Relaxed structures from a DFT study of Ru substituting for Al at the asymmetric 52.2° grain boundary (3 -4 0)/(2 -11 10) (Σ75) in CsCl-type RuAl

They can include metastable forms and reference structures, such as a clean host or a free molecule. Learned potentials proposed many of the starting structures, and made any amorphous part.

A form of the boundary (Al147Ru163), relaxed in r2SCAN:
310
Lattice="8.9491 0 0.0012 -2.983 14.9152 0.0069 1.5323 -1.6184 31.4895" pbc="T T T"
Ru 1.494 7.476 0.004
Al 0 5.369 0.274
Al 2.978 5.368 0.271
Al 5.97 5.365 0.263
Ru 1.488 3.285 0.618
Ru 4.468 3.287 0.622
Ru 7.461 3.285 0.621
Al -0.003 1.196 0.914
Al 2.974 1.195 0.915
Al 5.965 1.198 0.916
Ru -1.498 14.017 1.178
Ru 1.487 14.016 1.174
Ru 4.473 14.021 1.182
Al -0.008 11.923 1.436
Al 2.991 11.928 1.46
Al 5.963 11.927 1.457
Ru -1.494 9.845 1.822
Ru 1.5 9.848 1.819
Ru 4.485 9.845 1.821
Al 0.001 7.764 2.1
Al 3.003 7.76 2.094
Al 5.975 7.759 2.096
Ru 1.493 5.676 2.361
Ru 4.49 5.659 2.352
Ru 7.458 5.663 2.36
Al 0 3.585 2.72
Al 2.961 3.586 2.72
Al 5.97 3.578 2.72
Ru 1.474 1.494 3.013
Ru 4.458 1.505 3.013
Ru 7.445 1.491 3.015
Al 2.958 14.32 3.246
Al -0.014 14.324 3.254
Al 5.958 14.316 3.266
Ru -1.488 12.203 3.532
Ru 1.461 12.202 3.514
Ru 4.486 12.211 3.547
Al -0.001 10.139 3.943
Al 3.014 10.145 3.943
Al 5.978 10.145 3.971
Ru 1.524 8.097 4.177
Ru 4.508 8.071 4.197
Ru 7.471 8.076 4.198
Al -0.009 5.967 4.402
Al 3.016 5.964 4.379
Al 6.003 5.954 4.426
Ru 1.467 3.887 4.84
Ru 4.456 3.884 4.8
Ru 7.462 3.866 4.825
Al -0.04 1.807 5.133
Al 2.954 1.84 5.125
Al 5.928 1.83 5.128
Ru 4.435 -0.266 5.367
Al 2.904 12.511 5.422
Ru -1.511 14.635 5.36
Ru 4.423 14.607 5.355
Al -0.041 12.536 5.532
Al 6.045 12.499 5.533
Al 0.075 8.354 6.224
Ru -1.378 10.47 6.188
Ru 1.527 10.466 6.235
Ru 4.454 10.475 6.188
Al 3.038 8.353 6.257
Al 6.01 8.403 6.28
Ru 1.548 6.238 6.424
Ru 4.525 6.235 6.485
Ru 7.522 6.259 6.542
Al 5.949 4.185 6.832
Al 2.951 4.161 6.907
Al -0.019 4.177 6.977
Al 8.861 0.035 7.292
Ru 1.369 2.122 7.302
Al 5.917 0.125 7.356
Al 2.915 0.175 7.359
Ru 4.397 2.214 7.385
Ru 7.387 2.17 7.415
Ru 4.371 12.752 7.429
Ru 1.49 12.867 7.527
Ru -1.447 12.864 7.762
Al 6.096 10.654 8.299
Al 3.066 6.443 8.357
Al 0.194 6.566 8.364
Al 6.045 6.613 8.374
Ru -1.276 8.621 8.42
Ru 1.614 8.649 8.448
Ru 4.523 8.595 8.475
Ru 0.25 10.908 8.508
Ru 2.872 10.911 8.495
Ru 1.018 0.073 9.495
Ru 5.51 12.936 9.479
Ru 2.966 13.544 9.463
Ru 0.226 13.752 9.485
Ru 4.804 1.167 9.604
Al 2.423 2.317 9.597
Ru -0.133 2.834 9.592
Al 7.375 0.737 9.656
Ru 3.901 4.371 9.661
Al 6.307 3.391 9.763
Ru 7.618 5.645 10.086
Al 1.311 4.914 10.187
Ru 2.618 7.202 10.532
Ru 0.146 7.934 10.507
Al 5.062 6.427 10.637
Ru 6.543 8.493 10.639
Ru 1.681 9.925 10.749
Al 4.101 9.198 10.873
Al -0.789 10.494 10.925
Ru 5.743 11.157 11.053
Al 3.352 11.893 11.263
Ru 0.879 12.479 11.322
Al -1.617 13.301 11.494
Ru 2.86 0.505 11.552
Ru 4.85 14.039 11.589
Al 5.321 -0.244 11.691
Al 0.341 1.268 11.731
Ru 6.774 1.875 11.798
Al 4.307 2.592 11.818
Ru 1.839 3.279 11.949
Al 8.264 3.956 12.031
Ru 5.759 4.623 12.162
Al 3.238 5.358 12.327
Ru 0.706 6.114 12.354
Al 7.166 6.763 12.49
Ru 4.67 7.485 12.75
Al 2.199 8.195 12.837
Ru -0.277 8.833 12.843
Al 6.213 9.514 13.063
Ru 3.745 10.243 13.1
Ru -1.199 11.584 13.24
Al 1.271 10.861 13.284
Al 5.276 12.296 13.436
Ru 2.776 12.996 13.494
Al 0.289 13.716 13.564
Ru 0.785 -0.476 13.655
Al 7.228 0.235 13.818
Ru 4.746 0.91 13.828
Al 2.283 1.6 13.9
Ru 8.754 2.304 13.98
Al 6.264 2.979 14.103
Ru 3.777 3.672 14.168
Al 1.281 4.374 14.29
Ru 7.739 5.081 14.366
Al 5.242 5.746 14.513
Ru 2.732 6.458 14.641
Al 0.257 7.153 14.749
Ru 6.738 7.833 14.863
Al 4.229 8.564 15.039
Ru 1.729 9.219 15.105
Al -0.742 9.929 15.227
Ru 5.735 10.627 15.306
Al 3.249 11.306 15.402
Ru 0.76 12.016 15.461
Al -1.712 12.7 15.542
Al 5.243 -0.801 15.745
Ru 4.749 13.416 15.67
Ru 2.753 -0.103 15.82
Al 9.215 0.612 15.948
Ru 6.743 1.296 16.029
Al 4.253 2.006 16.088
Ru 1.767 2.685 16.184
Al 8.244 3.383 16.263
Ru 5.774 4.093 16.385
Al 3.273 4.749 16.451
Ru 0.765 5.479 16.627
Al 7.246 6.16 16.741
Ru 4.771 6.854 16.849
Al 2.261 7.566 16.977
Ru -0.237 8.232 17.124
Al 6.221 8.938 17.2
Ru 3.726 9.64 17.322
Al 1.239 10.333 17.387
Ru -1.252 11.008 17.51
Al 5.22 11.713 17.59
Ru 2.757 12.402 17.662
Al 0.275 13.078 17.672
Ru 6.717 13.788 17.835
Al 7.214 -0.404 17.926
Ru 4.727 0.317 17.996
Al 2.227 1.016 18.054
Al 6.231 2.452 18.206
Ru 8.702 1.729 18.25
Ru 3.758 3.07 18.39
Al 1.29 3.798 18.428
Ru 7.78 4.48 18.647
Al 5.304 5.118 18.653
Ru 2.833 5.828 18.74
Al 0.337 6.55 19
Ru 6.796 7.199 19.136
Al 4.265 7.954 19.163
Ru 1.744 8.689 19.328
Al -0.761 9.357 19.46
Ru 5.664 10.033 19.541
Al 3.195 10.721 19.672
Ru 0.729 11.438 19.693
Al 7.162 12.044 19.76
Al 2.182 13.556 19.799
Ru 2.653 -0.727 19.901
Ru 4.643 12.807 19.938
Al 9.119 0.011 19.997
Ru 6.624 0.834 20.168
Al 4.151 1.419 20.227
Ru 1.76 2.155 20.437
Al 8.292 2.819 20.565
Al 3.402 4.114 20.617
Ru 5.822 3.387 20.741
Ru 0.959 4.819 20.851
Al 2.441 6.886 20.853
Ru 7.357 5.379 20.983
Ru 4.884 6.111 20.958
Al 6.191 8.398 21.303
Ru -0.116 7.667 21.404
Al 1.196 9.922 21.727
Ru 3.602 8.941 21.829
Al 0.128 12.575 21.834
Ru 7.636 10.479 21.898
Al 5.079 10.995 21.893
Ru 2.699 12.145 21.887
Ru 7.277 -0.439 22.005
Ru 4.537 -0.232 22.027
Ru 1.993 0.376 22.011
Ru 6.485 13.239 21.995
Ru 4.631 2.401 22.995
Ru 7.252 2.404 22.983
Ru 2.979 4.717 23.015
Ru 5.889 4.663 23.042
Ru 8.779 4.692 23.07
Al 1.458 6.699 23.116
Al 7.308 6.747 23.127
Al 4.436 6.869 23.133
Al 1.406 2.659 23.191
Ru 8.95 0.448 23.728
Ru 6.012 0.446 23.963
Ru 3.132 0.56 24.061
Ru 0.115 11.142 24.075
Ru 3.105 11.098 24.106
Al 4.588 13.137 24.131
Al 1.585 13.188 24.134
Ru 6.133 11.19 24.188
Al -1.358 13.277 24.198
Al 7.522 9.136 24.513
Al 4.552 9.152 24.583
Al 1.554 9.127 24.658
Ru -0.02 7.053 24.948
Ru 2.978 7.077 25.006
Ru 5.955 7.074 25.066
Al 1.492 4.909 25.21
Al 4.464 4.959 25.233
Ru 3.048 2.837 25.302
Ru 5.975 2.846 25.255
Ru 8.881 2.842 25.302
Al 7.428 4.958 25.266
Al 1.458 0.813 25.958
Al 7.544 0.776 25.958
Ru 3.08 -1.295 26.135
Ru 6.051 -1.336 26.116
Ru 9.013 -1.323 26.13
Al 4.599 0.801 26.068
Al 1.575 11.483 26.362
Al 4.549 11.472 26.365
Al 7.542 11.505 26.357
Ru 0.041 9.447 26.665
Ru 3.047 9.429 26.69
Ru 6.035 9.425 26.65
Al 4.487 7.349 27.111
Al 7.512 7.345 27.089
Al 1.5 7.358 27.064
Ru 0.032 5.236 27.292
Ru 2.994 5.241 27.293
Ru 5.979 5.215 27.313
Al 1.524 3.168 27.519
Al 4.488 3.167 27.547
Al 7.503 3.173 27.547
Ru 3.017 1.101 27.944
Ru 6.042 1.11 27.976
Ru 8.99 1.11 27.958
Al 1.545 -1.004 28.224
Al 4.545 -1.007 28.244
Al 7.516 -1.012 28.236
Ru 0.057 11.821 28.475
Ru 3.044 11.807 28.477
Ru 6.028 11.818 28.478
Al 1.532 9.734 28.77
Al 4.542 9.726 28.77
Al 7.503 9.728 28.77
Ru 0.045 7.65 29.13
Ru 6.009 7.637 29.129
Ru 3.012 7.653 29.138
Al 7.501 5.548 29.39
Al 1.528 5.554 29.394
Al 4.5 5.553 29.396
Ru 3.017 3.467 29.669
Ru 6.003 3.464 29.672
Ru 8.997 3.467 29.668
Al 1.54 1.385 30.033
Al 4.511 1.384 30.03
Al 7.511 1.389 30.054
Ru 3.03 -0.708 30.308
Ru 6.015 -0.704 30.316
Ru 9 -0.705 30.312
Al 1.538 12.114 30.574
Al 4.529 12.117 30.575
Al 7.506 12.117 30.576
Ru 0.042 10.027 30.869
Ru 3.034 10.025 30.868
Ru 6.014 10.028 30.872
Al 1.532 7.947 31.227
Al 4.525 7.944 31.219
Al 7.503 7.944 31.216
Ru 0.041 5.839 31.49
Ru 6.009 5.837 31.486

A form of the boundary (Al147Ru163), relaxed in r2SCAN:
310
Lattice="8.9491 0 0.0069 -2.983 14.9152 0.0029 1.5799 -1.5333 31.4752" pbc="T T T"
Ru -1.492 7.458 0
Ru 1.494 7.462 0.014
Al 0.004 5.368 0.274
Al 2.975 5.361 0.258
Al 5.968 5.363 0.261
Ru 1.487 3.278 0.611
Ru 4.469 3.281 0.616
Ru 7.459 3.282 0.612
Al -0.004 1.19 0.909
Al 2.974 1.193 0.915
Al 5.965 1.195 0.913
Ru -1.494 14.016 1.186
Ru 1.487 14.014 1.179
Ru 4.47 14.017 1.188
Al -0.001 11.924 1.462
Al 2.983 11.929 1.474
Al 5.967 11.931 1.465
Ru -1.497 9.842 1.819
Ru 1.501 9.847 1.817
Ru 4.486 9.851 1.828
Al 0.009 7.76 2.085
Al 3.01 7.763 2.089
Al 5.958 7.756 2.092
Ru 1.509 5.669 2.349
Ru 4.476 5.654 2.343
Ru 7.452 5.664 2.35
Al 0.001 3.587 2.715
Al 2.957 3.576 2.717
Al 5.969 3.58 2.714
Ru 1.47 1.494 3.014
Ru 4.46 1.498 3.013
Ru 7.444 1.502 3.01
Al -0.006 14.314 3.259
Al 2.955 14.317 3.255
Al 5.955 14.315 3.264
Ru -1.497 12.199 3.552
Ru 1.475 12.201 3.557
Ru 4.486 12.204 3.557
Al 0.005 10.151 3.929
Al 3.013 10.148 3.952
Al 5.973 10.145 3.976
Ru 1.536 8.087 4.16
Ru 4.494 8.076 4.214
Ru 7.466 8.084 4.165
Al 0.018 5.979 4.343
Al 3.03 5.962 4.4
Al 5.948 5.96 4.395
Ru 4.452 3.871 4.794
Ru 7.463 3.903 4.827
Ru 1.462 3.902 4.852
Al -0.052 1.812 5.129
Al 2.954 1.834 5.12
Al 5.933 1.831 5.127
Ru -1.506 14.635 5.342
Ru 4.425 14.626 5.338
Ru 1.452 14.631 5.386
Al -0.06 12.516 5.55
Al 2.97 12.507 5.474
Al 6.001 12.521 5.564
Al 0.081 8.367 6.13
Ru -1.453 10.481 6.239
Ru 1.537 10.468 6.215
Al 3.006 8.334 6.277
Al 6.017 8.349 6.255
Ru 4.516 10.409 6.292
Ru 1.492 6.238 6.424
Ru 7.562 6.274 6.433
Ru 4.531 6.217 6.542
Al 5.946 4.176 6.824
Al 2.955 4.158 6.902
Al -0.025 4.169 7.048
Al 8.86 -0.002 7.279
Ru 1.36 2.108 7.273
Al 5.935 0.118 7.353
Al 2.919 0.179 7.356
Ru 4.399 2.203 7.369
Ru 7.389 2.159 7.407
Ru 1.489 12.839 7.532
Ru 4.365 12.754 7.497
Ru -1.446 12.862 7.745
Ru -1.204 8.649 8.263
Al 2.967 6.43 8.356
Al 6.196 6.555 8.385
Ru 4.553 8.549 8.422
Ru 1.445 8.611 8.405
Ru 0.211 10.913 8.502
Ru 2.902 10.852 8.465
Ru 0.051 6.312 8.555
Ru 6.107 10.626 8.565
Ru 1.064 0.234 9.464
Al 2.477 2.397 9.526
Al 5.604 13.056 9.471
Ru 2.869 13.558 9.478
Ru 0.194 13.753 9.473
Al 7.402 0.759 9.646
Ru 4.832 1.194 9.605
Ru -0.094 2.946 9.591
Ru 4.008 4.414 9.617
Al 6.364 3.393 9.699
Al 1.429 4.928 10.19
Ru 7.591 5.659 10.35
Ru 2.617 7.227 10.519
Ru 6.559 8.519 10.473
Al 5.03 6.521 10.591
Al 0.144 7.897 10.637
Ru 1.709 9.974 10.713
Al 4.146 9.262 10.809
Al -0.769 10.534 10.927
Ru 5.784 11.227 11.106
Al 3.385 11.924 11.259
Ru 0.91 12.537 11.339
Ru 2.905 0.545 11.531
Al -1.613 13.369 11.498
Ru 4.874 14.066 11.53
Al 5.364 -0.2 11.696
Al 0.358 1.282 11.722
Ru 6.805 1.937 11.784
Al 4.362 2.638 11.802
Ru 1.905 3.281 11.934
Al 8.36 3.939 12.101
Ru 5.82 4.699 12.161
Al 3.283 5.391 12.315
Ru 0.765 6.102 12.397
Al 7.197 6.876 12.594
Ru 4.695 7.539 12.727
Al 2.209 8.243 12.801
Ru -0.255 8.904 12.854
Al 6.248 9.567 12.99
Ru 3.781 10.272 13.093
Ru -1.161 11.651 13.236
Al 1.312 10.894 13.264
Al 5.301 12.361 13.418
Ru 2.796 13.032 13.493
Al 0.319 13.77 13.558
Ru 0.833 -0.424 13.669
Al 7.276 0.253 13.76
Ru 4.789 0.954 13.823
Al 2.332 1.637 13.904
Ru 8.796 2.318 13.998
Al 6.305 3.013 14.1
Ru 3.819 3.716 14.162
Al 1.319 4.404 14.266
Ru 7.758 5.106 14.392
Al 5.276 5.807 14.511
Ru 2.771 6.501 14.626
Al 0.279 7.191 14.735
Ru 6.748 7.9 14.884
Al 4.256 8.6 15.025
Ru 1.772 9.259 15.094
Al -0.704 9.976 15.19
Ru 5.768 10.663 15.286
Al 3.282 11.346 15.387
Ru 0.79 12.064 15.466
Al -1.685 12.745 15.525
Al 5.277 -0.761 15.737
Ru 4.776 13.458 15.653
Ru 2.77 -0.076 15.832
Al 9.231 0.636 15.96
Ru 6.756 1.318 16.019
Al 4.264 2.035 16.099
Ru 1.778 2.719 16.199
Al 8.25 3.406 16.295
Ru 5.774 4.123 16.391
Al 3.29 4.782 16.46
Ru 0.798 5.482 16.601
Al 7.267 6.191 16.75
Ru 4.775 6.88 16.859
Al 2.27 7.575 16.974
Ru -0.212 8.276 17.093
Al 6.227 8.978 17.219
Ru 3.727 9.666 17.323
Al 1.241 10.369 17.385
Ru -1.25 11.064 17.487
Al 5.214 11.745 17.581
Ru 2.757 12.428 17.662
Al 0.27 13.129 17.725
Ru 6.713 13.806 17.816
Al 7.227 -0.388 17.927
Ru 4.75 0.35 17.992
Al 2.245 1.021 18.067
Ru 8.707 1.731 18.249
Al 6.234 2.488 18.221
Ru 3.765 3.109 18.392
Al 1.298 3.815 18.495
Ru 7.801 4.477 18.631
Al 5.337 5.139 18.684
Ru 2.851 5.843 18.758
Al 0.349 6.506 18.891
Ru 6.781 7.28 19.088
Al 4.263 7.991 19.17
Ru 1.726 8.683 19.324
Al -0.814 9.443 19.384
Ru 5.641 10.101 19.551
Al 3.183 10.743 19.683
Ru 0.741 11.445 19.701
Al 7.188 12.1 19.763
Al 2.182 13.582 19.789
Ru 2.672 -0.684 19.955
Al 9.159 0.012 19.987
Ru 4.641 12.837 19.954
Ru 6.636 0.845 20.146
Al 4.161 1.458 20.226
Ru 1.762 2.155 20.379
Al 8.315 2.848 20.558
Al 3.399 4.12 20.676
Ru 5.837 3.408 20.772
Al 7.402 5.485 20.848
Al 2.516 6.861 20.894
Ru 0.987 4.863 21.012
Ru 4.929 6.155 20.966
Ru -0.045 7.722 21.135
Al 6.117 8.453 21.296
Al 1.182 9.989 21.786
Al 0.144 12.623 21.839
Ru 3.538 8.968 21.868
Ru 7.64 10.436 21.894
Ru 2.714 12.188 21.88
Ru 7.352 -0.371 22.012
Ru 4.677 -0.176 22.007
Al 1.942 0.326 22.014
Al 5.069 10.985 21.959
Ru 6.482 13.148 22.021
Ru 1.439 2.756 22.92
Ru 7.495 7.07 22.93
Ru 4.644 2.53 23.02
Ru 7.335 2.469 22.983
Ru 2.993 4.833 23.063
Ru 6.101 4.77 23.08
Al 1.35 6.827 23.1
Al 4.579 6.952 23.129
Ru 8.75 4.733 23.222
Ru 8.992 0.52 23.74
Ru 6.057 0.543 23.953
Ru 3.181 0.628 23.988
Ru 0.157 11.223 24.078
Ru 3.147 11.178 24.116
Al 4.627 13.203 24.129
Al 1.611 13.264 24.132
Ru 6.186 11.274 24.212
Al -1.314 13.384 24.206
Al 7.571 9.213 24.437
Al 4.591 9.224 24.584
Al 1.6 9.206 24.661
Ru 3.015 7.164 24.943
Ru -0.016 7.108 25.052
Ru 6.054 7.144 25.061
Ru 8.999 2.901 25.246
Ru 3.03 2.973 25.193
Al 1.529 5.033 25.23
Al 4.54 5.047 25.208
Ru 6.009 2.913 25.27
Al 7.465 5.015 25.355
Al 1.545 0.861 25.921
Al 7.606 0.866 25.935
Al 4.576 0.875 26.011
Ru 9.052 -1.254 26.143
Ru 3.121 -1.244 26.147
Ru 6.094 -1.249 26.099
Al 4.592 11.548 26.365
Al 1.613 11.551 26.358
Al 7.598 11.57 26.356
Ru 6.084 9.48 26.633
Ru 0.083 9.479 26.658
Ru 3.094 9.511 26.691
Al 1.598 7.422 27.09
Al 4.516 7.42 27.085
Al 7.528 7.403 27.142
Ru 0.08 5.297 27.32
Ru 3.052 5.306 27.271
Ru 6.01 5.295 27.325
Al 1.573 3.237 27.509
Al 4.533 3.234 27.533
Al 7.541 3.231 27.556
Ru 3.06 1.178 27.928
Ru 6.071 1.181 27.928
Ru 9.043 1.183 27.933
Al 1.591 -0.933 28.221
Al 4.591 -0.935 28.23
Al 7.552 -0.932 28.226
Ru 0.102 11.88 28.475
Ru 3.086 11.883 28.472
Ru 6.076 11.888 28.471
Al 1.577 9.802 28.771
Al 4.589 9.806 28.768
Al 7.545 9.795 28.77
Ru 0.094 7.718 29.135
Ru 3.07 7.728 29.142
Ru 6.037 7.713 29.136
Al 1.588 5.626 29.393
Al 4.536 5.619 29.397
Al 7.537 5.622 29.4
Ru 3.059 3.531 29.657
Ru 6.045 3.535 29.669
Ru 9.043 3.54 29.666
Al 1.579 1.451 30.02
Al 4.563 1.453 30.011
Al 7.547 1.458 30.023
Ru 3.076 -0.635 30.297
Ru 6.059 -0.632 30.306
Ru 9.04 -0.634 30.299
Al 1.581 12.187 30.572
Al 4.572 12.189 30.57
Al 7.55 12.192 30.576
Ru 0.087 10.1 30.873
Ru 3.077 10.101 30.869
Ru 6.059 10.104 30.874
Al 1.578 8.019 31.224
Al 4.571 8.021 31.228
Al 7.542 8.014 31.211
Ru 6.052 5.92 31.471
